Relaxed structures from a DFT study of randomly placed Si vacancies in CaSi (Cmcm); 6.2 per 100 lattice sites, or 12% of the Si sites

They can include metastable forms, forms that only their symmetry keeps from distorting, and reference structures, such as a clean host or a free molecule. Many lattices were held, and may come from another functional. Learned potentials proposed many of the starting structures, and made any amorphous part.

A periodic cell (96 Ca and 84 Si atoms), relaxed in PBEsol with the lattice free:
180
Lattice="-4.3759 -10.622 -11.9675 -4.359 -10.625 11.9641 -15.3107 5.322 -0.012" pbc="T T T"
Ca -8.902 -9.188 -10.961
Si -17.52 -6.036 -10.967
Ca -19.727 -6.795 -8.956
Ca -15.292 -6.81 -8.988
Si -17.492 -4.584 -8.987
Ca -8.865 -12.02 -8.892
Si -6.6 -9.911 -8.916
Ca -10.978 -6.823 -8.941
Si -10.957 -9.881 -8.804
Si -8.76 -6.003 -7.061
Si -4.343 -6.026 -7.051
Ca -15.282 -3.818 -7.067
Ca -10.97 -3.818 -7.073
Si -6.598 -11.359 -6.971
Ca -17.39 -9.138 -6.975
Ca -13.203 -9.123 -6.967
Ca -4.357 -9.143 -6.997
Si -17.483 -6.036 -6.993
Si -13.13 -5.936 -7.05
Ca -6.592 -14.463 -6.879
Si -11.018 -11.323 -6.859
Ca -8.797 -9.103 -6.931
Si -8.826 -4.569 -5.112
Si -4.348 -4.581 -5.078
Ca -17.416 -1.474 -5.113
Ca -13.199 -1.374 -5.095
Ca -8.77 -12.095 -4.953
Ca -17.383 -11.971 -4.976
Si -19.661 -9.882 -4.966
Si -6.552 -9.91 -5.038
Ca -19.647 -6.775 -5.009
Ca -6.571 -6.766 -5.048
Ca -15.165 -6.703 -4.961
Ca -11.029 -6.735 -5.014
Si -17.409 -4.545 -5.016
Si -8.755 -15.242 -4.881
Ca -13.201 -12.08 -4.923
Si -10.96 -9.889 -4.908
Si -15.277 -9.816 -4.903
Si -6.549 -11.3 -3.076
Si -8.744 -5.96 -3.148
Si -4.272 -6.014 -3.108
Ca -10.984 -3.825 -3.087
Ca -6.564 -3.808 -3.124
Si -11.059 -0.712 -3.104
Ca -13.287 1.433 -3.07
Si -13.136 -16.672 -2.979
Ca -15.355 -14.468 -2.963
Ca -10.949 -14.458 -2.955
Ca -6.551 -14.454 -2.982
Si -19.644 -11.341 -3.005
Si -15.296 -11.25 -2.974
Ca -17.43 -9.073 -2.975
Ca -8.73 -9.082 -3.036
Ca -4.34 -9.097 -3.047
Si -17.464 -5.975 -3.007
Ca -2.048 -3.974 -3.027
Si -8.733 -16.682 -2.924
Si -10.935 -11.313 -2.944
Ca -13.127 -9.077 -2.901
Si -13.065 -6.018 -2.855
Ca -15.196 -3.886 -2.938
Ca -6.618 -6.741 -1.157
Si -4.403 -4.555 -1.151
Ca -15.359 -17.48 -1.061
Ca -17.468 -12.088 -1.06
Si -6.53 -9.867 -1.146
Ca -19.683 -6.756 -1.104
Ca -8.858 -1.333 -1.104
Si -6.668 0.718 -1.139
Ca -10.954 -17.465 -0.957
Si -21.881 -15.224 -1.009
Si -17.499 -15.243 -0.973
Si -13.143 -15.216 -0.998
Si -8.749 -15.212 -0.984
Ca -21.85 -12.131 -1.017
Ca -13.113 -12.092 -1.017
Ca -8.689 -12.07 -1.049
Si -19.665 -9.862 -1.036
Si -10.894 -9.87 -0.965
Ca -15.261 -6.787 -0.996
Ca -10.767 -6.723 -0.988
Si -17.464 -4.522 -1.006
Ca -4.489 -1.464 -0.988
Ca -17.531 -1.442 -0.958
Si -15.291 -10.005 -0.943
Si -12.993 -4.555 -0.934
Ca -13.018 -1.414 -0.914
Si -15.279 0.718 -0.868
Ca -15.372 3.818 -0.898
Si -19.616 -11.339 0.923
Ca -8.795 -19.786 1.007
Si -17.507 -16.655 0.97
Si -13.15 -16.671 0.972
Si -8.736 -16.662 0.987
Ca -15.317 -14.535 0.958
Ca -6.534 -14.52 0.954
Ca -19.676 -14.442 0.967
Ca -10.927 -14.437 0.972
Si -10.881 -11.367 0.978
Ca -4.501 -9.281 0.969
Ca -8.598 -9.163 1.004
Ca -17.418 -9.126 0.959
Ca -13.136 -9.142 0.993
Si -17.538 -6.015 0.979
Si -13.061 -5.995 0.988
Ca -6.499 -3.993 0.972
Ca -15.28 -3.803 1.001
Ca -2.27 -3.813 0.975
Si -10.845 -0.717 1.044
Ca -10.784 -3.836 1.073
Si -15.381 -0.703 1.095
Si -2.306 -0.712 1.097
Ca -8.647 1.411 1.084
Ca -13.149 1.474 1.115
Si -8.602 -6.101 1.156
Si -17.488 -15.229 2.906
Si -13.133 -15.199 2.921
Si -8.736 -15.196 2.948
Ca -21.843 -12.115 2.92
Ca -17.46 -12.076 2.946
Si -19.67 -9.873 2.872
Ca -10.945 -17.428 2.952
Ca -13.128 -12.086 2.975
Ca -8.705 -12.098 3.004
Si -6.526 -9.954 3.024
Si -15.302 -9.939 2.975
Si -10.895 -9.919 2.955
Ca -19.672 -6.776 3.03
Ca -15.281 -6.801 2.97
Ca -10.872 -6.844 2.988
Si -13.055 -4.623 2.952
Si -17.476 -4.545 2.975
Ca -13.081 -1.462 2.972
Ca -8.676 -1.475 3.003
Si -10.918 0.703 2.973
Si -8.634 -4.633 3.098
Ca -17.518 -1.489 3.118
Si -15.397 0.738 3.079
Ca -6.504 -6.854 3.166
Si -19.654 -11.289 4.835
Ca -10.936 -14.452 4.926
Ca -6.537 -14.429 4.906
Si -10.937 -11.343 4.932
Ca -17.469 -9.079 4.895
Ca -13.137 -9.12 4.905
Si -13.097 -6.065 4.876
Si -15.324 -11.281 4.954
Si -6.552 -11.303 4.984
Ca -8.699 -9.141 4.985
Ca -4.382 -9.139 5.05
Si -17.473 -5.983 4.965
Ca -10.96 -3.937 4.963
Ca -15.203 -3.838 4.968
Si -15.243 -0.728 5.034
Si -8.739 -6.034 5.088
Si -4.355 -6.013 5.107
Ca -6.541 -3.837 5.1
Si -19.675 -9.845 6.77
Ca -13.172 -12.101 6.921
Ca -8.731 -12.105 6.924
Si -15.342 -9.908 6.924
Si -10.943 -9.893 6.886
Ca -19.669 -6.793 6.879
Si -6.563 -10.012 6.998
Ca -11.035 -6.772 6.989
Ca -6.547 -6.837 7.032
Ca -15.232 -6.749 6.958
Si -17.431 -4.587 7.003
Si -8.789 -4.574 7.04
Ca -17.48 -1.508 7.012
Si -10.937 -11.33 8.863
Ca -13.136 -9.117 8.865
Ca -8.712 -9.195 8.974
Ca -4.479 -9.243 9.017
Si -17.559 -6.095 8.984
Si -13.17 -6.014 9.026
Ca -15.296 -3.837 9.01
Ca -15.321 -6.769 10.965
Si -6.622 -9.957 11.086

A periodic cell (96 Ca and 84 Si atoms), relaxed in PBEsol with the lattice free:
180
Lattice="0.0104 0.0114 15.8803 15.3239 -5.3152 0.0063 6.574 15.9654 0.0163" pbc="T T T"
Si 2.301 -0.724 0.861
Ca 15.399 -3.87 0.971
Ca 4.402 1.499 0.978
Ca 17.454 1.453 1.02
Si 4.376 4.608 1
Ca 19.709 6.739 1.005
Ca 6.553 6.794 1.026
Si 10.913 9.948 1.024
Si 15.328 9.878 1.022
Si 19.74 9.879 1.009
Ca 8.674 12.103 0.972
Ca 13.129 12.056 1.015
Ca 17.534 12.119 1.026
Si 15.349 -0.762 1.133
Si 10.884 -0.714 1.075
Ca 8.742 1.524 1.089
Ca 13.168 1.504 1.113
Si 8.762 4.636 1.101
Si 13.226 4.644 1.125
Ca 10.957 6.819 1.121
Ca 15.481 6.751 1.114
Ca 8.699 -1.474 3.018
Ca 13.155 -1.52 3.012
Ca 4.266 -1.4 3.025
Si 6.478 0.71 3.007
Si 10.943 0.705 3.034
Ca 6.535 3.83 3.008
Ca 10.992 3.844 3.02
Ca 2.201 3.897 3.025
Si 4.359 6.101 2.998
Si 8.737 6.063 3.047
Ca 13.128 9.143 3.012
Ca 17.554 9.149 3.037
Si 19.791 11.345 3.002
Si 10.949 11.401 2.956
Si 15.326 11.375 2.99
Ca 6.704 14.508 3.016
Si 15.352 0.688 3.071
Ca 15.377 3.851 3.083
Si 13.175 6.041 3.076
Si 17.569 6.03 3.112
Ca 4.395 9.2 3.113
Ca 8.755 9.191 3.054
Si 6.589 11.353 3.07
Ca 8.712 1.491 4.949
Si 10.949 9.98 4.922
Ca 13.094 12.144 4.937
Ca 15.35 -3.845 5.038
Si 6.525 -0.705 4.992
Si 10.932 -0.748 4.962
Si 15.346 -0.726 5.028
Ca 4.367 1.522 5.031
Ca 13.141 1.482 4.98
Ca 17.527 1.521 5.025
Si 4.373 4.611 4.996
Si 8.751 4.61 4.971
Si 13.167 4.607 5.022
Ca 6.558 6.839 4.993
Ca 10.96 6.84 4.962
Ca 15.367 6.835 5.012
Ca 19.753 6.849 5.029
Si 15.311 9.929 4.987
Si 19.729 9.927 5.015
Ca 17.514 12.113 4.982
Ca 8.789 12.16 4.978
Si 2.201 -0.672 5.084
Si 17.556 4.644 5.077
Si 6.592 9.968 5.053
Ca 8.717 -1.499 6.91
Ca 13.131 -1.498 6.942
Si 10.928 0.703 6.887
Ca 10.945 3.826 6.918
Ca 6.557 3.853 6.943
Si 8.761 6.062 6.898
Si 13.142 6.069 6.942
Ca 8.866 9.188 6.931
Ca 13.046 9.186 6.911
Ca 4.369 -1.398 6.982
Si 2.196 0.745 7.034
Si 6.562 0.738 6.958
Si 15.329 0.73 6.96
Ca 2.212 3.843 6.983
Ca 15.348 3.847 6.976
Si 4.384 6.083 6.976
Si 17.545 6.059 7.026
Ca 4.433 9.173 7.006
Ca 17.488 9.172 6.971
Si 6.665 11.381 7.017
Si 15.239 11.386 6.963
Si 19.697 11.382 6.988
Ca 6.609 14.488 6.994
Si 10.927 -0.724 8.829
Si 8.759 4.638 8.847
Si 6.576 -0.686 8.909
Si 15.322 -0.704 8.902
Ca 8.776 1.501 8.883
Ca 13.109 1.491 8.89
Si 13.126 4.625 8.876
Si 17.529 4.605 8.949
Ca 6.61 6.839 8.929
Ca 10.934 6.76 8.897
Ca 15.302 6.835 8.936
Si 6.683 9.928 8.948
Si 15.229 9.898 8.931
Ca 17.461 12.118 8.931
Ca 13.083 12.162 8.949
Ca 15.312 -3.813 8.961
Si 2.212 -0.678 8.986
Ca 4.409 1.536 8.967
Ca 17.516 1.5 8.956
Si 4.4 4.628 8.954
Ca 19.764 6.832 8.962
Si 19.699 9.914 8.956
Ca 8.833 12.186 8.96
Ca 8.76 -1.519 10.815
Ca 13.104 -1.475 10.841
Si 10.932 0.683 10.774
Ca 10.921 3.805 10.8
Si 8.769 6.025 10.817
Ca 4.435 -1.396 10.912
Si 6.639 0.736 10.898
Si 15.288 0.713 10.857
Si 2.223 0.766 10.925
Ca 15.277 3.831 10.891
Ca 2.179 3.866 10.937
Ca 6.63 3.86 10.889
Si 13.099 6.026 10.854
Si 17.52 6.05 10.874
Si 4.393 6.079 10.932
Ca 4.416 9.165 10.904
Ca 8.871 9.156 10.927
Ca 17.486 9.15 10.912
Si 6.663 11.367 10.898
Si 15.248 11.368 10.911
Si 19.681 11.39 10.923
Ca 6.601 14.494 10.947
Ca 13.029 9.158 10.951
Si 6.672 -0.767 12.837
Si 15.235 -0.677 12.828
Ca 12.991 1.447 12.8
Si 13.031 4.588 12.794
Si 17.467 4.629 12.835
Ca 15.294 6.825 12.792
Si 6.585 9.915 12.842
Ca 15.329 -3.787 12.882
Si 2.234 -0.688 12.858
Ca 8.904 1.311 12.865
Ca 4.504 1.527 12.876
Ca 17.455 1.491 12.859
Si 4.45 4.595 12.901
Ca 10.832 6.706 12.866
Ca 6.681 6.791 12.895
Ca 19.711 6.822 12.891
Si 15.31 9.897 12.9
Si 19.719 9.947 12.911
Ca 17.501 12.04 12.911
Ca 8.792 12.107 12.949
Ca 13.132 12.124 12.933
Si 10.976 9.876 12.983
Ca 4.429 -1.51 14.786
Si 2.303 0.747 14.808
Ca 15.181 4.042 14.811
Si 17.439 6.07 14.777
Ca 4.313 9.178 14.761
Si 6.557 11.298 14.821
Ca 8.797 -1.496 14.899
Ca 2.122 3.883 14.864
Ca 6.659 3.967 14.916
Si 4.337 6.106 14.879
Ca 17.527 9.125 14.884
Ca 8.774 9.151 14.878
Ca 13.136 9.166 14.909
Si 10.974 11.335 14.919
Si 15.336 11.362 14.911
Si 19.729 11.391 14.911
Ca 6.643 14.465 14.864
Ca 13.211 -1.396 14.976
Si 10.963 0.762 15.032
Ca 11.046 3.886 15.028
Si 8.821 6.104 15.057

A periodic cell (96 Ca and 84 Si atoms), relaxed in PBEsol with the lattice free:
180
Lattice="0.0045 10.6198 -11.954 -0.0005 -10.6073 -11.9426 -17.5344 -0.0041 0.0033" pbc="T T T"
Si -15.291 -0.714 -22.802
Si -2.234 -0.677 -22.75
Si -10.931 0.634 -20.893
Si -6.593 0.604 -20.886
Ca -13.112 -1.479 -20.825
Ca -8.748 -1.502 -20.78
Ca -4.395 -1.476 -20.802
Ca -0.012 -1.474 -20.846
Si -15.335 0.706 -20.815
Si -2.215 0.722 -20.78
Ca -15.314 -3.831 -18.871
Ca -6.671 -3.846 -18.872
Ca -2.209 -3.822 -18.909
Si -15.327 -0.732 -18.852
Si -10.929 -0.677 -18.888
Si -6.591 -0.654 -18.856
Ca -13.098 1.504 -18.909
Ca -8.756 1.517 -18.941
Ca -4.44 1.515 -18.867
Ca 0.005 1.492 -18.858
Ca -10.823 -3.854 -18.836
Si -2.208 -0.691 -18.806
Ca -15.21 3.833 -16.973
Ca -10.97 3.859 -16.989
Si -13.133 -4.578 -16.872
Si -4.386 -4.569 -16.912
Si -0.01 -4.584 -16.914
Ca -13.082 -1.48 -16.887
Ca -8.746 -1.488 -16.918
Ca -4.441 -1.46 -16.912
Ca -0.018 -1.475 -16.866
Si -15.317 0.709 -16.901
Si -10.918 0.697 -16.94
Si -6.595 0.716 -16.908
Si -2.208 0.758 -16.856
Ca -6.702 3.877 -16.948
Ca -2.193 3.858 -16.898
Si -17.445 6.046 -16.932
Si -4.438 6.063 -16.931
Si -8.73 -4.638 -16.821
Si -10.885 -0.69 -14.979
Ca -13.077 1.497 -14.988
Si -13.102 4.454 -15.004
Ca -11.075 6.803 -14.96
Ca -2.161 6.826 -14.973
Si -0.015 -6.06 -14.939
Si -13.154 -6.021 -14.924
Si -8.742 -6.013 -14.857
Si -4.373 -6.049 -14.927
Ca -6.58 -3.926 -14.899
Ca -15.343 -3.825 -14.92
Ca -10.904 -3.794 -14.929
Ca -2.217 -3.804 -14.931
Si -15.323 -0.727 -14.917
Si -2.273 -0.703 -14.9
Ca -17.503 1.51 -14.91
Ca -8.738 1.488 -14.944
Ca -4.524 1.489 -14.904
Si -17.485 4.603 -14.924
Si -8.845 4.583 -14.92
Si -4.414 4.607 -14.935
Ca -15.139 6.636 -14.935
Ca -6.646 6.729 -14.907
Si -8.871 6.134 -13.067
Ca -10.954 -6.831 -12.971
Si -13.145 -4.584 -12.971
Si -0.015 -4.588 -12.953
Ca -0.007 -1.462 -12.962
Si -15.25 0.734 -12.952
Si -2.211 0.779 -12.951
Ca -6.694 3.847 -12.964
Ca -2.2 3.884 -12.956
Ca -11.059 4.011 -12.984
Si -4.405 6.107 -12.952
Ca -8.823 9.178 -13.038
Ca -13.161 9.294 -12.954
Ca -6.546 -6.909 -12.912
Ca -15.37 -6.831 -12.917
Ca -2.195 -6.751 -12.937
Si -8.747 -4.605 -12.908
Si -4.385 -4.59 -12.931
Ca -13.017 -1.423 -12.949
Ca -8.857 -1.425 -12.881
Ca -4.445 -1.447 -12.893
Si -6.684 0.737 -12.853
Ca -15.153 3.842 -12.91
Si -17.421 6.082 -12.941
Ca -4.223 9.22 -12.949
Ca -0.062 9.197 -12.86
Ca -8.734 -9.223 -10.97
Si -8.759 -6.052 -10.981
Si -13.143 -6.031 -11.021
Ca -15.34 -3.834 -10.996
Ca -10.954 -3.828 -10.969
Ca -6.575 -3.845 -10.957
Si -15.33 -0.728 -11.006
Si -2.206 -0.691 -10.993
Ca -17.507 1.513 -11.004
Ca -4.456 1.535 -10.978
Si -17.494 4.606 -10.956
Si -4.487 4.631 -10.962
Ca -6.716 6.751 -10.979
Ca -13.083 -9.173 -10.932
Si -4.379 -6.057 -10.934
Si -0.015 -6.037 -10.943
Ca -2.199 -3.811 -10.949
Si -10.959 -0.722 -10.858
Si -6.608 -0.702 -10.926
Ca -8.839 1.414 -10.922
Ca -13.062 1.506 -10.903
Ca -10.869 6.723 -10.86
Ca -15.225 6.793 -10.884
Ca -2.193 6.822 -10.918
Ca -4.492 -9.201 -10.848
Ca -0.011 -9.146 -10.811
Si -13.038 4.595 -10.778
Si -13.145 -4.628 -9.066
Ca -15.317 -6.807 -8.979
Ca -10.952 -6.842 -8.982
Ca -6.6 -6.825 -8.952
Si -8.776 -4.643 -9.034
Si -4.385 -4.584 -8.956
Si -0.001 -4.579 -8.961
Ca -13.141 -1.497 -9.006
Ca -8.788 -1.526 -8.977
Ca -4.392 -1.47 -9.005
Ca 0.002 -1.468 -9.033
Si -15.333 0.716 -9.048
Si -6.608 0.706 -8.979
Si -2.202 0.754 -9.031
Ca -6.642 3.88 -8.955
Ca -2.226 3.863 -8.991
Si -17.51 6.044 -8.955
Si -4.405 6.075 -8.963
Ca -2.205 -6.796 -8.924
Si -10.943 0.674 -8.898
Ca -15.281 3.84 -8.93
Ca -10.876 3.851 -8.883
Si -8.745 6.096 -8.94
Si -13.093 6.029 -8.841
Si -13.135 -5.959 -7.067
Ca -10.975 -3.852 -7.12
Ca -15.296 -3.835 -7.052
Si -15.331 -0.695 -7.083
Si -2.185 -0.699 -7.076
Si -17.516 -6.038 -6.965
Si -8.792 -5.958 -7.036
Si -4.404 -6.016 -6.957
Ca -6.617 -3.837 -7.033
Ca -2.183 -3.824 -6.967
Si -6.597 -0.719 -7.045
Ca -8.762 1.413 -6.974
Ca -17.526 1.499 -7.037
Ca -13.145 1.519 -7.008
Ca -4.415 1.505 -7.01
Si -4.459 4.596 -6.985
Si 0.003 4.599 -6.984
Si -10.968 -0.748 -6.939
Si -13.059 4.605 -6.888
Ca -17.49 -1.486 -5.085
Ca -4.392 -1.479 -5.077
Si -15.346 0.743 -5.14
Si -6.598 0.704 -5.096
Si -2.184 0.714 -5.086
Ca -13.21 -1.371 -5.033
Ca -8.751 -1.426 -5.004
Si -10.965 0.746 -5.029
Ca -15.331 3.813 -5.008
Ca -2.208 3.809 -5.003
Ca -10.919 3.818 -4.863
Ca -6.592 3.803 -4.943
Si -10.986 -0.673 -3.073
Si -2.157 -0.701 -3.128
Ca -17.429 1.39 -3.079
Ca -4.473 1.405 -3.093
Ca -8.661 1.448 -2.982
Ca -13.252 1.468 -2.996
Si -10.967 0.74 -1.11
Si -6.497 0.641 -1.004
Si -15.434 0.724 -0.853
